Relaxed structures: Fm-3m PbS(111) on R-3m UO2F2(0001)

2 cells of PbS(111) on 2 of UO2F2(0001), with [10-1] along [1-210]; the film is strained by −0.1% and −0.1% in the plane and +0.1% along its normal. The learned potential PET-MAD placed the film on the substrate, for up to three pairs of terminations. DFT then relaxed up to 6 Å on each side of the interface, with the rest of the substrate held and the rest of the film rigid, and the same atoms of each slab alone.

The interface (16 F, 16 O, 14 Pb, 14 S and 8 U atoms), relaxed in r2SCAN+rVV10:
68
Lattice="4.2003 0 0 0 7.2751 0 0 0 57.6" pbc="T T F"
O 2.109 3.624 6.922
O 0.009 7.262 6.922
F 2.101 1.199 8.707
F 0.001 2.412 8.665
U 2.104 3.629 8.677
F 0.001 4.837 8.707
F 2.101 6.05 8.665
U 0.004 7.267 8.677
O 2.106 3.633 10.433
O 0.006 7.271 10.433
O 0 2.425 11.915
O 2.1 6.063 11.915
F 2.1 1.212 13.649
F 0 4.85 13.649
F 0 0 13.71
U 0 2.425 13.679
F 2.1 3.638 13.71
U 2.1 6.063 13.679
O 0 2.425 15.444
O 2.1 6.063 15.444
O 2.1 1.212 16.855
O 0 4.85 16.855
F 0 0 18.589
U 2.1 1.212 18.62
F 2.1 3.638 18.589
U 0 4.85 18.62
F 0 2.425 18.651
F 2.1 6.063 18.651
O 2.099 1.207 20.37
O 4.2 4.861 20.372
O 4.197 0.061 21.905
O 2.097 3.602 21.881
U 2.096 3.645 23.63
F 2.096 6.07 23.602
U 4.196 0.017 23.654
F 2.096 1.227 23.724
F 4.196 2.444 23.694
F 4.196 4.86 23.691
O 2.096 3.713 25.423
O 4.196 7.22 25.425
Pb 4.197 4.795 27.213
S 2.097 5.989 28.622
S 4.197 2.579 28.778
Pb 4.197 0.097 30.299
Pb 2.097 3.654 30.336
S 2.097 1.2 32.051
S 4.197 4.967 32.133
Pb 4.197 2.475 33.754
Pb 2.097 6.112 33.754
S 4.197 0.05 35.472
S 2.097 3.687 35.472
Pb 2.097 1.262 37.19
Pb 4.197 4.9 37.19
S 4.197 2.475 38.907
S 2.097 6.112 38.907
Pb 4.197 0.05 40.625
Pb 2.097 3.687 40.625
S 2.097 1.262 42.343
S 4.197 4.9 42.343
Pb 4.197 2.475 44.061
Pb 2.097 6.112 44.061
S 4.199 7.244 45.745
S 2.099 3.769 45.839
Pb 2.1 1.307 47.521
Pb 4.199 4.901 47.509
S 0.002 2.357 49.148
S 2.098 6.291 49.366
Pb 4.199 0.233 50.672

The strained slab of Fm-3m PbS(111) alone (14 Pb and 14 S atoms), relaxed in r2SCAN+rVV10:
28
Lattice="4.2003 0 0 0 7.2751 0 0 0 38.4" pbc="T T F"
Pb 4.196 4.725 7.493
S 2.095 5.961 8.778
S 4.195 2.561 8.972
Pb 4.196 0.039 10.632
Pb 2.095 3.621 10.592
S 2.095 1.186 12.278
S 4.194 4.968 12.369
Pb 4.194 2.469 14.048
Pb 2.094 6.107 14.048
S 4.194 0.044 15.766
S 2.094 3.682 15.766
Pb 2.094 1.257 17.484
Pb 4.194 4.894 17.484
S 4.194 2.469 19.202
S 2.094 6.107 19.202
Pb 4.194 0.044 20.92
Pb 2.094 3.682 20.92
S 2.094 1.257 22.638
S 4.194 4.894 22.638
Pb 4.194 2.469 24.355
Pb 2.094 6.107 24.355
S 4.196 7.238 26.039
S 2.096 3.763 26.134
Pb 2.096 1.302 27.816
Pb 4.196 4.896 27.804
S 4.199 2.352 29.442
S 2.095 6.285 29.661
Pb 4.196 0.228 30.967
